Relaxed structures: amorphous SiO2/HfO2 with an oxide layer of 50% B and 50% Ta

Each slab has the added oxide between SiO2 below and HfO2 above. Learned potentials melted, quenched and relaxed it. DFT then relaxed only its middle, for up to 12 steps.

A slab (B4Hf24O112Si24Ta4), relaxed in r2SCAN:
168
Lattice="10.5 0 0 0 10.5 0 0 0 29" pbc="T T F"
O 9.397 2.346 5.112
O 0.727 4.237 5.145
O 8.346 4.826 5.119
Si 9.644 3.925 5.513
O 1.41 1.772 5.581
O 10.32 10.194 5.602
O 6.551 6.678 5.725
O 3.377 3.662 5.789
Si 10.37 1.303 5.897
Si 1.814 3.294 5.992
O 2.364 9.515 6.106
Si 7.235 5.285 6.235
O 4.699 8.564 6.33
O 6.019 4.172 6.38
O 4.219 6.012 6.65
Si 0.819 9.331 6.557
Si 5.361 7.169 6.717
Si 4.443 4.417 6.773
O 0.429 7.787 6.886
O 9.6 4.135 7.1
Si 3.451 9.07 7.235
O 9.992 1.498 7.479
O 1.483 3.366 7.59
O 7.773 5.666 7.745
O 2.749 7.837 8.072
O 0.869 9.965 8.057
Si 0.24 4.218 8.219
Si 1.226 7.245 8.234
O 5.928 7.349 8.245
O 4.053 10.207 8.237
O 4.112 3.984 8.297
O 0.948 5.666 8.33
Si 10.428 0.563 8.732
Si 7.109 6.431 9.031
O 6.3 0.388 9.15
O 8.983 0.228 9.357
Si 4.732 0.339 9.499
O 3.958 1.716 9.588
O 10.266 3.723 9.645
Si 3.814 3.286 9.727
O 0.788 7.717 9.725
O 0.791 1.354 9.867
O 7.913 7.579 9.876
Si 7.593 0.674 10.07
O 6.962 5.125 10.056
O 7.414 2.299 10.357
O 2.327 3.523 10.354
Si 0.843 2.853 10.5
O 5.001 3.69 10.742
Si 6.625 3.704 10.817
O 4.481 10.068 10.888
Si 8.166 8.469 11.241
O 7.554 10.003 11.227
Si 0.814 8.228 11.252
O 1.879 9.476 11.39
O 9.768 8.598 11.541
Si 3.427 9.481 11.928
O 0.216 2.989 11.972
O 3.828 7.927 12.198
O 6.932 3.647 12.411
O 1.359 7.164 12.392
O 7.427 7.64 12.434
Si 2.807 7.12 13.158
O 0.65 0.912 13.404
O 3.558 10.22 13.382
Si 0.655 2.562 13.453
O 2.182 3.028 13.601
O 3.341 5.718 13.694
Si 7.746 7.767 14.021
O 8.525 9.22 14.057
O 4.606 2.834 14.198
Ta 6.368 3.474 14.203
O 8.916 6.692 14.447
B 0.3 0.236 14.497
O 6.564 5.243 14.536
O 10.345 3.047 14.738
O 2.86 7.947 14.675
Si 3.135 2.823 14.871
O 7.641 2.466 15.042
O 9.564 0.509 15.122
O 6.586 7.714 15.128
B 8.461 10.11 15.062
O 1.127 9.927 15.196
Ta 3.249 9.975 15.247
O 1.059 5.887 15.431
O 2.942 1.347 15.515
Hf 3.215 6.106 15.689
O 2.83 3.985 16.02
Ta 9.919 6.356 16.012
O 7.581 10.239 16.022
O 4.816 9.659 16.082
Hf 9.233 2.371 16.298
O 10.153 8.209 16.394
O 5.578 3.867 16.479
O 8.735 4.782 16.473
Hf 6.683 5.779 16.473
O 4.86 6.517 16.859
Hf 6.527 8.882 17.115
O 7.746 7.261 17.327
Ta 0.552 9.624 17.272
O 2.482 9.685 17.329
B 4.713 3.389 17.404
O 10.42 0.857 17.568
O 2.498 6.393 17.565
O 0.112 3.333 17.719
O 4.47 2.086 17.763
O 8.069 2.45 17.946
Hf 1.811 4.455 18.023
O 0.084 5.87 17.967
O 3.994 4.276 18.328
O 6.991 4.922 18.494
O 7.099 10.15 18.492
Hf 8.993 4.575 18.659
O 4.963 8.392 18.654
O 0.183 8.869 18.894
Hf 3.923 6.682 19.049
Hf 3.579 9.774 19.189
Hf 7.316 1.314 19.42
Hf 0.193 1.896 19.541
O 2.007 3.051 19.452
B 6.105 4.571 19.468
Hf 3.97 2.465 19.723
Hf 0.542 7.051 19.658
O 2.585 8.158 19.68
O 5.91 3.263 19.849
O 2.237 0.607 19.94
O 5.158 0.65 19.931
O 2.064 5.656 19.901
O 9.139 0.648 20.048
O 9.422 3.288 20.045
O 5.412 5.619 20.033
O 9.328 5.994 20.059
O 0.362 1.779 21.68
O 3.868 1.775 21.678
O 7.368 1.777 21.679
O 0.36 7.03 21.693
O 3.867 7.027 21.69
O 7.368 7.029 21.692
O 0.37 4.503 21.886
O 3.87 4.501 21.882
O 7.371 4.502 21.884
O 3.869 9.748 21.876
O 7.37 9.748 21.879
O 0.368 9.75 21.879
Hf 2.119 0.364 22.161
Hf 5.621 0.363 22.162
Hf 9.118 0.366 22.164
Hf 2.119 5.616 22.175
Hf 5.621 5.615 22.175
Hf 9.119 5.619 22.179
Hf 0.37 3.027 23.267
Hf 3.87 3.026 23.264
Hf 7.37 3.026 23.267
Hf 0.368 8.283 23.274
Hf 3.869 8.282 23.271
Hf 7.369 8.281 23.273
O 2.118 1.733 23.632
O 5.619 1.732 23.634
O 9.118 1.734 23.639
O 2.116 6.987 23.646
O 5.618 6.986 23.647
O 2.123 4.174 23.698
O 5.62 4.173 23.697
O 9.121 4.175 23.699
O 9.116 6.987 23.654
O 2.12 9.429 23.692
O 5.618 9.428 23.693
O 9.119 9.43 23.695

A slab (B4Hf24O112Si24Ta4), relaxed in r2SCAN:
168
Lattice="10.5 0 0 0 10.5 0 0 0 29" pbc="T T F"
O 9.19 0.723 5.174
O 6.332 1.3 5.153
O 3.861 0.31 5.316
O 1.359 10.039 5.4
O 3.289 8.157 5.58
O 3.444 5.372 5.733
Si 7.74 1.018 5.927
Si 10.483 0.13 6.045
Si 4.929 1.329 6.007
Si 2.856 9.693 5.962
O 4.402 2.863 6.087
Si 3.821 6.833 6.359
O 5.456 6.79 6.376
O 7.414 4.981 6.646
O 1.947 3.514 6.732
Si 3.469 4.04 6.682
O 8.003 7.577 6.742
O 7.447 10.14 6.709
O 0.426 1.409 6.915
O 7.867 2.301 6.914
O 9.841 3.925 6.88
O 9.927 9.384 6.918
Si 6.879 6.454 7.071
Si 0.567 2.962 7.306
Si 8.284 3.799 7.342
Si 8.409 9.022 7.347
O 5.157 0.792 7.54
O 3.045 9.826 7.593
O 3.082 6.84 7.837
O 3.98 4.497 8.187
O 5.314 8.679 8.361
Si 4.472 10.071 8.366
O 6.716 6.516 8.69
O 9.176 1.254 8.893
O 0.556 2.949 8.924
O 8.104 3.951 8.934
O 8.279 9.181 8.939
Si 3.112 5.75 9.032
Si 6.823 8.12 9.227
O 1.571 5.444 9.631
Si 8.335 2.469 9.685
O 3.832 0.016 9.78
Si 0.01 1.674 9.787
O 6.888 1.939 10.031
O 1.131 0.575 10.186
O 3.792 6.516 10.341
O 9.749 6.613 10.605
Si 2.519 10.366 10.722
O 7.177 7.904 10.799
O 9.49 2.44 10.859
Si 0.608 5.751 10.96
O 2.384 8.755 10.955
B 6.206 2.205 11.181
O 5.197 1.385 11.421
Si 8.401 7.016 11.502
Si 3.019 7.379 11.531
O 0.059 4.579 11.936
O 6.572 3.226 12.01
O 7.597 5.695 11.987
O 1.715 6.462 11.984
O 2.878 0.552 12.135
Si 4.415 0.736 12.654
O 4.44 4.917 12.844
O 8.989 7.818 12.753
O 5.123 9.809 12.923
Ta 6.277 4.797 13.032
O 3.764 7.408 13.002
O 0.01 2.284 13.154
Si 0.286 3.852 13.369
O 9.605 10.214 13.518
O 4.518 1.89 13.783
O 1.842 4.199 13.755
Ta 2.942 5.696 14.014
Si 8.964 8.802 14.045
Si 10.053 1.117 14.184
O 6.133 6.466 14.203
Hf 5.515 8.45 14.282
O 7.408 8.949 14.501
O 9.894 4.351 14.642
O 6.781 4.036 14.718
O 8.691 1.63 14.946
B 4.046 1.484 15.003
O 1.702 6.778 14.967
O 0.815 0.976 15.133
O 3.817 0.136 15.222
O 9.939 8.184 15.185
O 3.757 5.07 15.541
O 3.237 2.299 15.782
O 1.886 9.164 15.816
Si 0.896 7.91 15.885
O 5.856 1.623 16.025
Ta 7.445 2.601 15.958
O 4.868 7.702 16.032
B 10.007 4.334 16.053
Hf 5.967 5.706 16.221
Ta 2.179 0.514 16.395
O 0.586 4.851 16.691
O 8.966 3.759 16.752
Hf 2.402 3.9 17.038
O 7.355 6.635 17.097
O 6.525 3.934 17.205
B 4.347 7.533 17.326
O 1.332 2.294 17.356
O 0.636 7.518 17.477
O 0.889 10.443 17.72
O 7.6 1.796 17.85
O 4.597 6.253 17.786
O 3.643 0.697 17.88
Hf 5.267 1.912 18.006
O 4.13 3.587 18.014
O 3.748 8.52 17.951
O 7.802 9.144 18.34
O 2.305 5.077 18.762
Hf 7.904 3.879 18.887
O 9.186 5.369 19.019
Hf 7.594 7.251 19.013
Hf 0.624 6.088 19.1
Hf 0.672 9.036 19.141
O 5.784 0.363 19.244
Hf 0.796 1.512 19.221
Hf 7.886 0.303 19.27
O 6.453 5.387 19.369
Hf 4.107 9.755 19.427
Hf 4.55 4.877 19.493
O 9.402 2.59 19.641
O 9.8 10.465 19.641
O 5.903 3.007 19.694
O 1.982 7.595 19.738
O 9.607 7.73 19.701
O 2.288 2.584 19.812
O 5.836 8.049 19.765
O 2.188 10.232 19.833
O 0.646 1.185 21.321
O 4.142 1.186 21.322
O 7.644 1.185 21.322
O 0.646 6.436 21.325
O 4.143 6.435 21.326
O 7.641 6.437 21.326
O 0.643 3.707 21.514
O 4.144 3.708 21.518
O 7.644 3.708 21.516
O 0.643 8.957 21.516
O 4.146 8.96 21.515
O 7.643 8.957 21.519
Hf 2.393 2.59 21.806
Hf 5.893 2.59 21.806
Hf 9.393 2.589 21.806
Hf 2.394 7.84 21.809
Hf 5.892 7.838 21.812
Hf 9.393 7.839 21.81
Hf 0.644 5.173 22.904
Hf 4.143 5.173 22.907
Hf 7.644 5.173 22.905
Hf 0.644 10.424 22.902
Hf 4.145 10.424 22.904
Hf 7.644 10.423 22.905
O 2.392 1.213 23.279
O 5.894 1.208 23.273
O 9.393 1.209 23.275
O 2.391 4.022 23.333
O 5.894 4.018 23.335
O 9.394 4.02 23.333
O 2.393 6.464 23.282
O 5.89 6.459 23.281
O 9.394 6.46 23.279
O 2.395 9.274 23.332
O 5.893 9.267 23.34
O 9.394 9.27 23.337

A slab (B4Hf24O112Si24Ta4), relaxed in r2SCAN:
168
Lattice="10.5 0 0 0 10.5 0 0 0 29" pbc="T T F"
O 3.067 4.83 5.17
O 4.667 7.1 5.238
O 5.625 4.54 5.29
O 2.52 8.545 5.365
O 5.421 1.825 5.551
O 1.335 2.779 5.58
O 0.708 10.421 5.622
Si 4.436 5.567 5.684
O 0.04 7.7 5.7
O 4.965 9.688 5.683
O 9.241 5.176 5.81
O 7.597 3.036 6.049
Si 4.02 8.399 5.974
O 3.071 0.876 6.071
Si 1.106 8.886 6.082
Si 1.522 1.25 6.185
Si 5.995 3.208 6.155
Si 2.011 4.146 6.212
Si 4.64 0.647 6.316
Si 10.241 6.297 6.478
O 1.077 5.396 6.666
Si 8.636 4.002 6.78
O 4.352 5.691 7.305
O 9.753 3.099 7.521
O 2.792 3.655 7.565
O 3.855 8.33 7.604
O 1.115 1.322 7.73
O 5.402 3.393 7.679
O 1.316 8.785 7.709
O 5.012 0.699 7.901
O 7.817 4.798 7.936
O 9.558 6.74 7.897
Si 4.153 4.334 8.164
Si 10.461 2.067 8.539
Si 2.661 8.774 8.626
Si 8.626 5.834 8.866
O 9.532 0.802 9.053
O 7.506 6.923 9.349
Si 4.462 0.599 9.403
O 3.188 10.101 9.38
O 4.049 4.857 9.671
O 0.492 2.822 9.867
O 2.282 7.782 9.863
O 3.861 1.959 10.054
O 9.258 5.144 10.191
O 10.409 8.85 10.247
O 5.76 0.24 10.288
Si 9.76 10.334 10.358
Si 7.019 7.058 10.873
Si 1.122 8.02 10.988
O 8.287 10.189 11.011
O 0.396 0.586 11.246
Si 4.58 5.156 11.167
O 6.07 5.783 11.183
O 6.283 8.436 11.218
Si 6.722 9.989 11.335
Si 0.621 2.183 11.368
O 0.507 6.58 11.445
Si 3.67 2.405 11.612
Si 9.552 5.923 11.607
O 8.371 7.033 11.777
O 2.09 2.573 11.929
O 4.579 3.707 11.854
O 3.648 6.074 12.107
O 9.912 2.618 12.335
O 1.673 8.75 12.335
O 4.324 1.391 12.671
O 6.494 0.071 12.831
O 9.313 5.052 12.965
Si 5.699 1.308 13.521
O 6.738 2.588 13.55
Hf 8.626 3.196 13.669
Si 3.927 6.337 13.705
O 5.119 7.49 13.764
B 6.418 7.288 14.027
O 10.336 7.67 14.034
O 6.993 6.057 14.158
O 7.356 8.295 14.218
Ta 1.465 8.548 14.246
O 2.605 6.99 14.306
O 4.455 5.048 14.522
Hf 9.02 6.424 14.796
O 0.566 10.191 14.795
O 3.172 9.64 14.93
O 5.212 1.002 15.035
O 9.618 2.223 15.226
B 7.129 9.302 15.152
O 8.044 10.258 15.335
O 8.288 4.366 15.36
O 0.12 5.361 15.514
Hf 6.099 4.689 15.594
O 5.974 9.153 15.908
Hf 9.816 0.292 16.084
Ta 4.375 10.186 16.124
Ta 10.269 3.763 16.319
O 1.472 8.185 16.326
O 8.671 7.354 16.471
O 1.5 3.148 16.574
O 5.916 3.097 16.68
O 6.002 6.05 16.935
B 8.473 8.276 17.422
O 3.628 0.807 17.632
O 3.971 8.802 17.646
O 9.373 9.355 17.565
O 0.384 0.961 17.748
O 3.383 6.311 17.943
Ta 1.859 7.53 17.956
O 6.838 0.699 18.084
O 9.692 3.953 18.053
O 0.266 6.566 18.12
Hf 2.101 2.173 18.248
O 7.3 8.26 18.164
Hf 5.382 7.363 18.257
Hf 5.909 2.402 18.488
O 3.97 3.244 18.706
O 1.77 9.004 19.175
O 1.598 3.815 19.348
O 6.926 3.832 19.475
Hf 3.43 4.987 19.516
Hf 0.056 5.135 19.457
Hf 3.726 10.106 19.461
Hf 10.352 10.181 19.468
Hf 7.275 9.901 19.552
O 5.375 8.932 19.742
O 1.945 0.965 19.92
O 5.163 6.138 19.888
O 8.838 0.931 19.98
O 5.113 1.061 19.991
O 8.561 5.576 20.017
O 1.834 6.25 20.024
O 8.978 8.884 19.993
B 7.473 4.763 20.232
O 0.051 5.005 21.612
O 3.548 5.003 21.613
O 7.048 5.004 21.612
O 0.05 10.255 21.61
O 3.548 10.254 21.611
O 7.05 10.255 21.609
O 0.051 2.282 21.805
O 3.55 2.281 21.806
O 7.049 2.281 21.804
O 0.051 7.532 21.806
O 3.55 7.53 21.808
O 7.051 7.531 21.805
Hf 1.799 1.169 22.095
Hf 5.299 1.168 22.094
Hf 8.8 1.169 22.093
Hf 1.799 6.417 22.097
Hf 5.3 6.417 22.097
Hf 8.8 6.418 22.096
Hf 0.051 3.753 23.195
Hf 3.55 3.753 23.196
Hf 7.05 3.753 23.195
Hf 0.05 9.005 23.195
Hf 3.551 9.004 23.196
Hf 7.051 9.004 23.192
O 1.801 2.606 23.619
O 5.3 2.608 23.619
O 8.799 2.606 23.618
O 1.797 5.048 23.572
O 5.299 5.049 23.571
O 8.8 5.047 23.568
O 1.8 7.857 23.621
O 5.301 7.859 23.619
O 8.8 7.857 23.62
O 1.798 10.299 23.569
O 5.301 10.299 23.568
O 8.798 10.298 23.566

A slab (B4Hf24O112Si24Ta4), relaxed in r2SCAN:
168
Lattice="10.5 0 0 0 10.5 0 0 0 29" pbc="T T F"
O 4.816 9.271 5.132
O 5.303 1.534 5.258
O 7.318 10.379 5.343
O 2.946 6.941 5.355
O 1.127 8.597 5.446
O 5.71 4.229 5.559
Si 5.718 0.02 5.705
O 1.994 0.681 5.775
O 5.503 6.865 5.84
Si 4.252 7.87 5.848
O 0.053 6.23 5.922
Si 1.434 7.113 6.041
O 9.991 10.393 6.049
Si 5.011 2.874 6.14
O 3.381 3.003 6.106
O 7.854 5.862 6.058
O 0.699 2.908 6.215
O 8.59 2.023 6.332
Si 6.28 5.552 6.346
Si 1.025 9.971 6.274
Si 8.499 0.38 6.355
Si 2.096 2.129 6.531
Si 9.253 5.872 6.89
Si 9.8 2.844 7.062
O 5.594 0.103 7.329
O 3.852 8.416 7.314
O 9.397 4.352 7.428
O 5.571 2.79 7.684
O 1.685 7.072 7.66
O 1.512 9.627 7.804
O 8.112 10.235 7.798
O 6.005 5.307 7.947
O 2.183 1.842 8.136
O 9.069 6.907 8.153
Si 2.499 8.381 8.196
O 10.091 1.973 8.399
Si 6.66 10.375 8.51
Si 5.738 3.947 8.823
Si 0.976 1.95 9.211
O 6.203 9.149 9.467
O 6.766 1.076 9.55
O 2.872 8.321 9.736
O 7.038 3.549 9.762
O 4.436 4.178 9.791
Si 9.353 7.129 9.759
O 0.408 7.498 9.965
O 0.985 3.342 10.058
O 0.818 0.747 10.274
O 8.478 8.374 10.3
O 2.422 5.859 10.441
Si 7.364 2.142 10.569
Si 1.884 7.373 10.596
O 9.077 5.906 10.829
Si 6.928 8.517 10.773
O 6.288 7.03 10.931
O 8.876 1.657 11.04
Si 3.527 4.801 10.986
Si 10.293 0.981 11.531
Si 1.128 3.527 11.666
O 6.455 2.154 11.876
O 2.739 3.666 11.873
O 1.824 8.084 12.039
O 4.359 5.643 12.058
O 0.492 4.885 12.245
O 6.81 9.297 12.217
Si 9.713 5.872 12.345
Si 5.83 6.228 12.251
O 10.246 10.037 12.26
O 0.542 2.186 12.405
O 6.776 4.968 12.603
O 9.964 7.42 12.792
Si 0.498 8.683 12.831
B 5.896 2.26 13.092
O 4.585 1.98 13.27
O 5.881 7.21 13.503
O 8.87 5.234 13.573
B 7.536 5.089 13.741
Ta 6.321 9.001 14.122
O 6.741 2.635 14.156
O 1.158 9.053 14.222
O 4.543 9.281 14.451
Hf 3.35 2.249 14.779
O 1.916 6.492 14.818
O 7.1 0.143 14.868
O 6.96 5.195 14.972
Hf 2.806 8.256 14.999
O 4.17 4.115 15.128
O 2.34 0.67 15.385
O 7.144 8.091 15.635
O 4.884 1.556 15.843
Ta 7.148 1.821 15.803
O 1.666 3.324 15.814
O 4.279 6.627 15.91
Hf 2.559 5.171 16.03
O 8.944 2.142 16.188
Ta 5.513 5.22 16.185
B 1.868 10.419 16.438
O 2.291 9.127 16.644
O 6.412 3.391 16.949
O 9.6 6.777 16.918
B 4.88 0.9 17.034
Hf 0.268 2.516 17.22
O 0.897 0.46 17.27
Ta 8.146 7.844 17.258
O 6.218 0.663 17.413
O 8.916 9.479 17.479
O 4.178 4.59 17.618
O 3.796 0.648 17.749
O 6.482 5.955 17.744
O 1.797 5.64 17.801
O 9.903 4.037 18.324
O 1.963 2.793 18.701
O 6.508 8.563 18.734
O 9.899 1.578 18.827
Hf 0.026 6.335 18.787
Hf 6.032 3.769 18.954
O 0.533 8.163 19.038
Hf 10.271 9.995 18.997
Hf 2.922 4.509 19.248
O 8.525 7.063 19.155
Hf 6.612 0.074 19.343
O 7.315 2.22 19.324
Hf 3.074 1.207 19.534
O 4.382 2.864 19.637
Hf 6.608 6.761 19.628
Hf 9.111 3.034 19.845
O 1.419 0.133 20.037
O 7.774 4.734 19.966
O 4.945 5.381 19.981
O 4.774 0.065 20.095
O 1.189 5.179 20.124
O 8.424 10.224 20.068
O 2.983 1.342 21.698
O 6.479 1.339 21.699
O 9.984 1.338 21.704
O 2.986 6.592 21.705
O 6.481 6.589 21.708
O 9.98 6.588 21.708
O 2.978 4.066 21.9
O 6.479 4.064 21.899
O 9.984 4.061 21.899
O 2.979 9.317 21.903
O 6.482 9.311 21.898
O 9.981 9.312 21.895
Hf 1.231 5.177 22.192
Hf 4.73 5.179 22.193
Hf 8.233 5.178 22.19
Hf 1.23 10.428 22.184
Hf 4.732 10.426 22.186
Hf 8.23 10.427 22.185
Hf 2.98 2.589 23.285
Hf 6.479 2.591 23.283
Hf 9.981 2.592 23.286
Hf 2.98 7.842 23.289
Hf 6.482 7.84 23.29
Hf 9.981 7.844 23.287
O 1.238 1.296 23.658
O 4.732 1.296 23.657
O 8.224 1.299 23.655
O 1.229 3.736 23.718
O 4.727 3.736 23.713
O 8.232 3.738 23.71
O 1.237 6.549 23.662
O 4.731 6.546 23.667
O 8.233 6.548 23.663
O 1.226 8.989 23.712
O 4.732 8.986 23.711
O 8.232 8.99 23.711

A slab (B4Hf24O112Si24Ta4), relaxed in r2SCAN:
168
Lattice="10.5 0 0 0 10.5 0 0 0 29" pbc="T T F"
O 3.835 1.949 5.134
O 5.42 7.312 5.133
O 4.566 9.791 5.217
O 7.179 9.641 5.295
O 4.214 4.76 5.381
O 2.009 0.063 5.568
O 0.617 8.298 5.625
O 9.753 10.49 5.626
O 2.869 7.014 5.672
Si 5.799 8.831 5.699
Si 3.579 0.453 5.777
O 0.619 5.64 5.761
Si 4.319 6.324 5.877
O 7.817 1.751 5.984
Si 3.627 3.347 5.98
Si 8.202 0.136 6.107
Si 0.658 9.84 6.122
O 2.006 3.444 6.158
Si 1.352 7.005 6.221
O 9.778 3.491 6.268
Si 0.667 4.243 6.591
Si 8.435 2.931 6.968
O 5.976 8.555 7.292
O 3.978 0.544 7.355
O 4.425 3.103 7.376
O 7.401 4.099 7.491
O 4.625 6.351 7.479
O 0.725 9.852 7.731
O 8.092 10.269 7.701
O 1.272 7.04 7.854
Si 4.677 1.736 8.214
O 0.771 4.534 8.189
O 8.822 2.155 8.335
Si 5.634 7.336 8.305
O 6.238 1.427 8.538
Si 7.788 0.97 8.749
O 6.863 6.361 8.755
Si 7.077 4.771 8.943
Si 1.203 5.878 8.999
Si 1.227 9.922 9.243
O 2.704 9.345 9.538
O 1.115 1.013 9.649
O 3.855 1.727 9.625
O 5.053 8.07 9.588
O 5.769 4.155 9.713
O 2.637 5.802 9.76
O 8.341 4.495 9.91
O 0.101 6.28 10.101
B 1.202 2.192 10.181
O 0.162 9.145 10.156
O 7.902 0.615 10.319
Si 3.943 8.822 10.471
O 1.239 3.304 10.686
O 4.634 10.173 11.104
Si 4.159 1.256 11.156
Si 5.462 4.012 11.32
Si 3.025 6.066 11.325
Si 8.424 4.14 11.491
O 3.493 7.635 11.492
O 5.15 2.441 11.68
O 8.922 2.605 11.699
O 4.237 5.027 11.718
Si 0.086 6.232 11.723
Si 8.471 1.056 11.78
Si 0.036 9.21 11.771
O 6.89 4.331 12.066
O 9.597 10.465 12.126
O 2.898 1.218 12.174
O 9.485 5.139 12.184
O 1.631 5.96 12.197
O 10.039 7.72 12.246
O 1.483 9.521 12.387
O 7.466 0.981 13.055
Si 2.304 0.141 13.246
O 6.948 7.729 13.865
O 3.493 9.777 13.932
O 1.317 0.783 14.331
B 5.87 8.372 14.412
O 9.745 6.303 14.667
O 4.643 7.857 14.656
O 9.683 9.333 14.722
Ta 6.75 0.889 14.798
Ta 8.665 7.81 14.784
O 6.072 9.68 14.832
O 5.521 2.25 14.894
B 3.573 8.747 14.853
O 3.275 2.919 15.209
B 4.554 3.116 15.411
O 0.952 4.22 15.711
O 2.663 8.57 15.83
Hf 0.795 9.883 15.99
Hf 1.558 2.252 16.055
O 5.051 4.239 16.063
O 7.815 0.881 16.239
Ta 0.069 5.683 16.341
O 2.6 0.562 16.486
O 10.453 1.056 16.517
O 8.021 7.751 16.463
O 0.485 7.727 16.581
O 9.069 4.912 16.993
O 3.765 6.617 17.6
Ta 4.899 5.201 17.66
Hf 2.173 7.802 17.882
O 4.808 1.565 17.982
O 1.188 5.881 18.016
O 6.605 5.899 18.039
O 1.817 2.427 18.121
O 1.251 9.685 18.076
O 6.619 9.586 18.15
Hf 8.016 0.639 18.326
O 7.331 2.587 18.305
Hf 3.095 0.686 18.45
Hf 7.67 7.781 18.528
Hf 8.017 4.434 18.758
O 3.703 9.161 18.762
O 9.062 9.236 18.804
O 4.488 4.073 19.006
O 8.965 6.416 19.306
O 9.712 1.083 19.418
O 9.772 3.982 19.534
Hf 5.591 2.413 19.691
Hf 0.666 2.558 19.768
Hf 0.327 5.814 19.844
Hf 5.405 9.647 19.812
Hf 0.214 9.749 19.785
O 1.228 7.771 19.934
O 6.9 0.723 20.133
O 1.637 0.73 20.23
O 6.623 7.975 20.206
O 4.303 0.848 20.252
O 6.869 4.095 20.311
O 1.62 4.29 20.33
O 0.381 2.511 21.914
O 5.626 2.527 21.913
O 0.385 6.014 21.915
O 5.63 6.017 21.913
O 0.378 9.52 21.909
O 5.628 9.514 21.906
O 2.905 2.521 22.112
O 8.155 2.52 22.108
O 2.908 6.018 22.109
O 8.16 6.015 22.102
O 2.905 9.519 22.101
O 8.152 9.516 22.112
Hf 1.79 0.768 22.395
Hf 7.042 0.769 22.394
Hf 1.792 4.269 22.4
Hf 7.039 4.269 22.398
Hf 1.792 7.769 22.392
Hf 7.041 7.764 22.394
Hf 4.376 2.52 23.499
Hf 9.626 2.516 23.496
Hf 4.377 6.019 23.498
Hf 9.625 6.015 23.496
Hf 4.376 9.518 23.489
Hf 9.628 9.515 23.494
O 0.419 0.764 23.868
O 3.229 0.767 23.92
O 5.668 0.77 23.861
O 8.479 0.769 23.922
O 0.419 4.264 23.87
O 3.228 4.272 23.93
O 5.67 4.272 23.873
O 8.478 4.269 23.924
O 0.419 7.771 23.862
O 3.229 7.772 23.919
O 5.67 7.769 23.865
O 8.479 7.762 23.922
